Relaxed structures: amorphous Al66Hf21Ti13 oxide

A learned potential made each cell by melting and quenching, and DFT then relaxed it at 0 K.

A cell of the glass, with its volume free (Al24Hf8O62Ti5), relaxed in r2SCAN+rVV10:
99
Lattice="10.2975 0 0 0 10.2975 0 0 0 10.2975" pbc="T T T"
Al 1.399 4.163 0.159
Hf 6.881 5.834 0.401
O 4.471 8.791 0.362
Ti 3.125 1.738 0.503
Hf 3.733 6.787 0.503
Al 6.272 9.101 0.491
O 9.926 4.274 0.775
O 2.303 5.516 0.847
O 7.141 3.853 0.917
Al 9.194 7.897 0.895
O 8.114 9.367 0.957
Al 0.775 10.08 0.976
O 1.541 2.576 1.141
O 2.432 0.103 1.36
Al 8.402 0.765 1.393
Al 5.912 2.595 1.361
O 8.488 6.398 1.546
O 5.364 6.109 1.811
O 0.337 8.528 1.798
O 10.038 0.91 1.892
O 4.343 1.655 1.915
Al 3.855 9.405 2.03
O 3.015 7.801 2.148
O 7.036 1.483 2.202
O 5.695 9.4 2.306
Al 9.534 5.097 2.383
Al 0.72 2.141 2.784
Al 1.425 7.54 2.789
O 0.804 5.898 2.88
O 5.617 3.434 3.019
O 9.998 3.525 3.319
Al 5.229 5.169 3.274
O 2.285 2.935 3.503
O 7.886 8.118 3.729
O 3.461 10.084 3.716
Al 7.027 2.199 3.801
Ti 1.943 4.694 3.812
Hf 4.014 1.858 3.985
O 3.594 5.414 3.962
O 8.724 5.442 4.009
Hf 6.717 9.602 4.065
O 8.201 0.746 4.231
O 0.724 0.913 4.191
O 1.695 7.859 4.523
O 6.081 5.878 4.661
Al 7.694 6.691 4.656
O 5.818 1.299 4.777
Al 9.122 3.989 4.991
O 7.503 3.251 5.051
Hf 1.921 9.898 5.096
O 4.419 3.382 5.427
Ti 9.565 0.907 5.509
O 1.432 5.015 5.518
O 10.059 9.314 5.503
O 2.98 1.278 5.636
O 10.113 2.694 5.765
O 6.218 8.902 5.793
Al 1.733 6.719 5.877
Hf 4.762 5.387 6.229
Al 6.342 2.45 6.367
O 8.165 6.998 6.387
O 3.364 6.962 6.536
O 9.123 4.683 6.694
Al 9.49 8.188 6.741
Al 3.358 2.608 6.754
O 7.657 1.382 6.992
O 2.12 9.529 7.141
O 6.272 4.086 7.198
O 0.605 7.178 7.15
O 10.227 0.682 7.264
Al 7.608 5.345 7.43
O 6.004 6.464 7.433
O 4.898 1.914 7.52
Ti 0.275 3.612 7.459
O 3.603 4.289 7.535
O 1.788 2.377 7.638
Hf 6.55 8.399 7.686
Al 3.22 8.291 7.767
O 8.482 9.057 7.898
O 4.68 9.196 7.934
Al 1.497 0.619 8.22
Hf 8.659 0.717 8.56
Al 4.89 0.557 8.719
O 9.537 2.837 8.651
O 0.961 4.888 8.779
Al 0.906 6.669 8.872
Ti 4.632 3.745 8.971
O 7.939 5.02 9.139
O 2.567 7.366 9.127
O 3.133 0.727 9.193
O 6.491 10.198 9.271
O 0.41 0.158 9.604
O 9.959 7.417 9.738
O 3.049 3.419 9.848
O 4.987 5.329 9.752
O 6.716 7.627 9.836
O 5.215 2.197 10.021
Al 8.614 3.55 10.076
O 8.246 1.754 10.272

A cell of the glass, with its volume free (Al26Hf8O65Ti5), relaxed in r2SCAN+rVV10:
104
Lattice="10.5282 0 0 0 10.5282 0 0 0 10.5282" pbc="T T T"
O 2.176 3.129 0.055
O 0.086 5.475 0.057
O 10.064 2.44 0.413
Ti 0.091 0.646 0.538
Al 0.661 3.839 0.563
O 3.472 9.572 0.591
O 8.991 0.077 0.662
O 4.587 1.962 0.918
O 8.625 6.111 1.29
Al 7.499 7.445 1.347
Al 1.926 8.735 1.315
Ti 4.068 3.6 1.402
Al 4.691 8.295 1.364
O 5.971 9.605 1.361
O 3.274 5.465 1.472
O 7.159 1.625 1.732
O 1.171 10.324 1.811
Al 10.294 6.03 1.946
O 5.917 7.072 2.018
O 0.5 4.367 2.219
O 0.629 7.633 2.15
O 3.203 7.939 2.341
O 5.664 4.157 2.398
O 8.325 8.496 2.476
Hf 7.5 10.323 2.679
O 3.003 3.195 2.888
Al 6.811 2.823 3.013
O 8.306 3.777 2.999
Al 3.013 6.321 3.02
Al 5.863 5.764 3.166
Al 1.382 0.386 3.466
O 9.466 10.454 3.501
O 3.101 0.596 3.636
O 0.503 1.931 3.624
Al 1.308 3.668 3.711
O 9.807 6.312 3.734
Hf 9.982 8.452 3.853
O 1.871 5.496 4.018
O 5.47 2.211 4.057
O 4.438 6.236 4.059
O 7.728 1.587 4.242
Ti 8.722 4.844 4.296
O 7.151 5.962 4.323
Ti 3.669 2.023 4.416
O 6.396 9.871 4.354
Al 9.503 1.437 4.46
O 1.153 9.577 4.585
O 10.433 4.184 4.986
Al 6.178 0.972 5.193
O 2.299 2.983 5.24
Al 0.646 5.817 5.233
O 8.701 8.707 5.414
O 0.397 7.544 5.608
O 7.801 4.095 5.781
Al 4.584 6.605 5.801
Al 7.071 9.065 5.898
O 4.511 0.992 6.023
O 3.061 7.468 6.033
Al 1.754 8.699 6.066
O 9.727 1.634 6.195
O 5.375 5.008 6.17
Al 7.065 5.784 6.213
O 6.074 7.566 6.263
O 8.78 6.359 6.419
O 7.01 0.28 6.597
O 1.543 5.3 6.746
Al 1.892 3.591 6.8
Ti 9.498 7.843 7.101
Hf 8.457 2.978 7.25
O 2.463 9.879 7.284
Al 4.036 0.116 7.491
O 10.436 9.7 7.466
Al 2.572 6.494 7.609
Al 10.487 0.951 7.723
O 1.153 2.345 7.84
O 3.344 3.549 7.843
O 7.718 8.771 7.822
O 6.593 2.84 7.937
O 4.338 6.39 7.905
O 1.313 7.726 7.875
Hf 5.252 4.275 8.105
O 6.873 5.734 8.177
Al 7.513 10.52 8.247
O 5.118 9.532 8.399
O 9.292 4.179 8.463
O 8.863 1.233 8.556
Hf 5.909 7.639 8.638
Al 1.297 9.363 8.656
O 9.623 7.052 8.83
O 3.711 1.124 8.933
Al 2.539 2.422 9.027
O 2.269 5.979 9.333
O 0.88 0.438 9.406
Al 0.721 6.832 9.527
O 6.723 0.644 9.676
Hf 8.417 5.561 9.758
O 4.655 4.459 10.076
O 7.253 7.38 10.133
O 1.189 8.436 10.228
Al 3.698 5.915 10.328
O 4.621 7.405 10.29
Hf 4.863 0.286 10.468
Hf 8.017 2.054 10.488
O 7.519 3.908 10.475

A cell of the glass, with its volume free (Al24Hf8O62Ti5), relaxed in r2SCAN+rVV10:
99
Lattice="10.3404 0 0 0 10.3404 0 0 0 10.3404" pbc="T T T"
O 4.176 6.311 0.01
Hf 5.743 0.411 0.192
Al 2.598 5.454 0.178
O 10.27 9.219 0.269
O 9.325 1.486 0.438
Hf 8.411 8.24 0.449
O 5.284 8.519 0.531
O 8.208 4.283 0.565
O 1.469 6.792 0.599
Al 3.083 2.788 0.759
O 1.392 2.202 0.863
Ti 0.806 0.393 1.029
Hf 10.095 3.426 0.999
Ti 5.758 6.191 0.995
O 6.916 1.801 1.368
O 5.808 4.521 1.549
O 2.635 4.462 1.643
O 2.284 10.054 1.632
O 7.202 7.233 1.769
O 7.604 9.678 1.856
Al 7.196 3.472 1.964
O 5.037 0.214 2.103
Al 0.673 6.58 2.162
O 9.574 7.529 2.299
Ti 8.322 0.93 2.411
O 3.606 2.198 2.377
O 0.168 4.858 2.533
Hf 5.63 8.693 2.57
O 10.198 0.424 2.717
O 8.813 2.992 2.676
O 5.051 6.669 2.731
Al 3.376 0.38 2.869
Al 2.436 4.914 3.334
O 2.058 6.654 3.32
Al 8.18 7.151 3.332
Al 4.457 2.973 3.64
O 3.898 9.074 3.638
O 6.218 3.218 3.675
O 7.551 5.551 3.704
Al 5.751 5.304 3.822
Al 9.972 3.783 3.986
O 4.054 4.637 3.991
O 6.941 8.306 4.045
O 7.521 0.785 4.075
O 2.283 0.874 4.231
Al 2.828 7.895 4.359
Al 0.536 0.549 4.56
O 1.444 4.185 4.601
O 10.048 2.152 4.693
O 1.371 8.767 4.807
Al 6.282 1.733 5.029
O 4.453 1.978 5.069
O 8.858 7.287 5.128
O 9.107 4.364 5.423
Hf 7.708 9.449 5.438
O 9.612 9.867 5.419
O 6.031 5.662 5.599
Al 7.931 5.658 5.591
O 5.881 0.019 5.745
O 3.912 7.393 5.705
Al 2.908 1.285 5.901
Ti 0.177 7.986 5.91
O 0.969 6.459 6.244
O 7.272 2.335 6.33
Al 1.515 4.809 6.275
O 1.092 1.12 6.405
Hf 9.575 2.621 6.635
Al 4.589 5.932 6.598
Hf 4.825 8.999 6.743
O 3.229 10.099 6.789
O 3.193 4.895 6.901
O 6.982 8.575 7.107
O 0.657 3.745 7.305
O 8.011 5.974 7.375
O 3.358 2.066 7.536
O 0.299 8.738 7.656
Al 0.576 0.144 7.753
Al 6.75 2.965 7.888
O 5.443 4.111 7.927
O 9.382 0.968 7.988
O 5.097 7.111 7.951
Al 3.757 3.664 8.082
Al 6.902 7.12 8.051
O 8.413 3.483 8.255
Al 3.313 0.612 8.618
O 4.646 9.652 8.779
O 2.608 7.817 8.899
O 6.681 1.648 9.064
O 1.657 0.142 9.158
Hf 8.831 5.198 9.205
Al 8.328 1.002 9.372
Ti 0.925 8.101 9.447
O 9.627 7.124 9.463
Al 4.261 7.922 9.494
O 3.066 3.955 9.655
O 7.146 6.679 9.748
O 7.599 9.742 9.711
O 0.276 4.638 9.91
O 4.009 1.459 10.12

A cell of the glass, with its volume free (Al26Hf8O65Ti5), relaxed in r2SCAN+rVV10:
104
Lattice="10.3691 0 0 0 10.3691 0 0 0 10.3691" pbc="T T T"
O 6.521 6.679 0.134
Al 7.081 0.411 0.235
Ti 1.232 1.961 0.426
O 6.989 9.039 0.352
Hf 5.469 5.06 0.462
O 2.172 7.696 0.64
O 8.793 0.331 0.793
O 10.265 3.032 0.764
O 9.031 6.914 0.851
Al 0.393 7.635 0.917
Al 4.09 0.989 1.011
O 2.922 2.402 0.984
O 7.263 3.783 0.954
O 5.841 1.167 1.264
Al 8.543 5.131 1.294
Al 2.245 5.885 1.252
O 3.385 9.746 1.277
O 4.015 6.2 1.413
Al 7.295 7.579 1.528
Al 4.027 8.006 1.642
O 4.969 3.669 1.925
O 0.287 9.073 1.972
Al 6.408 2.617 2.215
O 0.691 1.249 2.349
O 2.093 4.508 2.393
O 0.817 6.656 2.434
O 5.725 8.153 2.436
O 7.426 5.921 2.506
O 8.142 2.133 2.583
Al 3.356 3.292 2.585
O 9.582 4.612 2.666
Hf 9.138 0.039 2.854
O 3.578 1.298 2.935
Ti 9.948 2.769 2.93
O 8.46 8.314 2.973
Hf 2.023 10.071 2.965
O 2.999 8.268 3.16
Al 10.189 7.803 3.487
Al 0.836 5.185 3.599
O 7.395 0.052 3.88
O 5.939 2.195 4.002
Al 8.234 5.527 4.113
Hf 6.74 8.578 4.184
O 9.461 1.487 4.337
O 0.677 3.428 4.326
O 0.28 9.404 4.264
O 3.607 3.516 4.364
O 9.84 6.356 4.533
Ti 7.658 2.088 4.742
O 8.038 3.856 4.737
Al 3.528 7.784 4.722
O 4.471 6.327 4.783
O 2.417 0.264 4.871
Hf 4.064 1.601 4.929
O 1.954 5.731 4.865
O 7.172 6.635 5.079
O 4.913 8.846 5.099
Al 3.514 4.958 5.421
O 2.181 8.19 5.779
Al 1.018 2.82 5.977
Al 5.76 6.224 6.001
Ti 1.166 9.739 6.13
O 7.291 9.064 6.161
O 2.726 2.352 6.394
O 5.248 4.589 6.396
O 5.033 0.622 6.452
O 0.218 1.322 6.575
O 7.521 1.644 6.651
Hf 1.18 6.523 6.687
O 10.218 8.524 6.709
Al 5.571 9.232 6.735
O 0.781 4.267 6.93
O 3.044 5.669 7.041
O 5.263 7.386 7.343
Al 8.571 8.81 7.328
Al 9.091 1.469 7.507
O 2.235 10.237 7.674
Al 6.094 1.215 7.865
Ti 2.975 1.582 8.141
Al 5.029 4.136 8.053
O 10.116 6.138 8.076
O 4.718 2.43 8.158
O 2.235 7.608 8.272
O 8.986 10.271 8.335
Al 3.774 6.739 8.352
O 6.041 9.792 8.372
O 7.836 7.681 8.477
O 9.214 2.826 8.585
Hf 0.3 4.305 8.922
O 1.698 2.611 8.996
O 6.453 4.3 8.998
O 4.2 5.215 9.228
O 7.064 1.662 9.346
Al 6.229 8.183 9.326
Al 9.077 6.776 9.353
O 3.718 0.6 9.588
Al 7.801 3.359 9.577
Hf 2.574 9.142 9.553
O 4.397 8.058 9.67
O 10.252 8.281 9.689
O 8.859 4.945 9.863
Al 9.77 9.94 9.895
O 1.02 0.224 10.121
O 1.278 5.375 10.26

A cell of the glass, with its volume free (Al24Hf8O62Ti5), relaxed in r2SCAN+rVV10:
99
Lattice="10.4239 0 0 0 10.4239 0 0 0 10.4239" pbc="T T T"
Hf 7.795 8.083 0.143
O 9.145 1.018 0.321
Al 9.877 2.689 0.337
O 5.546 1.773 0.453
O 5.605 4.554 0.643
Al 1.775 3.689 0.676
Al 7.414 4.508 1.149
Ti 2.349 9.45 1.157
O 4.113 6.789 1.32
O 2.78 4.846 1.434
O 9.119 8.885 1.416
Ti 5.722 0.404 1.52
O 0.84 2.469 1.519
O 4.177 9.406 1.469
O 8.753 3.32 1.64
O 8.098 6.281 1.611
Al 8.843 0.145 1.803
O 1.459 7.922 1.785
Al 10.06 7.335 1.856
Al 4.608 5.025 2.046
Al 2.187 6.331 2.199
O 2.09 0.379 2.336
O 7.294 0.681 2.331
O 0.495 5.829 2.527
O 6.566 8.48 2.738
O 4.739 1.24 2.922
O 6.719 3.719 2.853
Al 0.857 1.565 3.006
Hf 4.676 7.968 3.038
O 5.685 6.076 3.145
O 9.94 0.365 3.194
O 4.1 3.905 3.315
Ti 8.405 3.304 3.478
Hf 7.536 6.846 3.47
O 9.478 7.84 3.602
O 3.094 6.547 3.735
Al 3.345 0.67 3.868
O 10.324 3.131 3.95
Al 0.167 5.003 4.04
O 8.722 5.041 3.969
O 3.463 9.34 4.061
Hf 5.494 2.722 4.247
O 1.95 1.679 4.43
Al 9.928 9.366 4.387
Al 3.532 4.994 4.682
O 1.809 4.442 4.765
O 7.555 2.283 4.931
O 4.978 7.724 5.217
O 4.383 1.373 5.339
O 1.071 9.471 5.269
Al 1.067 2.893 5.444
O 4.991 4.202 5.532
O 7.61 6.882 5.509
O 0.063 5.924 5.621
O 8.684 9.932 5.553
Hf 3.084 8.329 5.798
Al 8.527 1.254 6.01
O 10.247 1.664 6.018
O 3.305 5.826 6.368
Al 9.015 6.406 6.436
Al 6.183 7.357 6.389
Al 0.855 0.29 6.499
Ti 1.49 5.654 6.848
Al 3.87 1.293 7.018
O 3.889 9.681 6.968
O 1.184 3.763 7.089
O 1.745 7.702 7.168
O 9.398 7.884 7.209
O 2.111 1.224 7.255
Al 4.663 4.645 7.252
Al 8.421 9.363 7.324
O 5.875 6.019 7.419
O 6.665 8.781 7.37
O 3.724 3.063 7.569
O 8.16 0.778 7.69
O 8.666 5.384 7.795
O 0.059 10.042 7.869
O 6.08 3.741 8.269
Al 1.67 2.591 8.36
O 4.817 1.045 8.532
O 0.705 6.007 8.468
Al 7.088 5.156 8.573
Hf 5.259 9.535 8.618
Hf 0.428 8.145 8.706
Al 9.446 0.621 9.011
O 3.977 5.12 9.031
O 0.074 2.09 9.07
O 4.156 7.993 9.175
O 8.764 9.206 9.201
Al 9.706 5.347 9.408
Hf 4.72 2.974 9.502
O 6.605 6.651 9.707
O 2.655 2.803 9.867
O 8.135 4.527 9.948
Ti 4.719 6.472 9.929
O 1.567 9.349 9.969
O 0.3 4.271 10.348
O 9.773 7.009 10.271
O 6.351 9.52 10.38
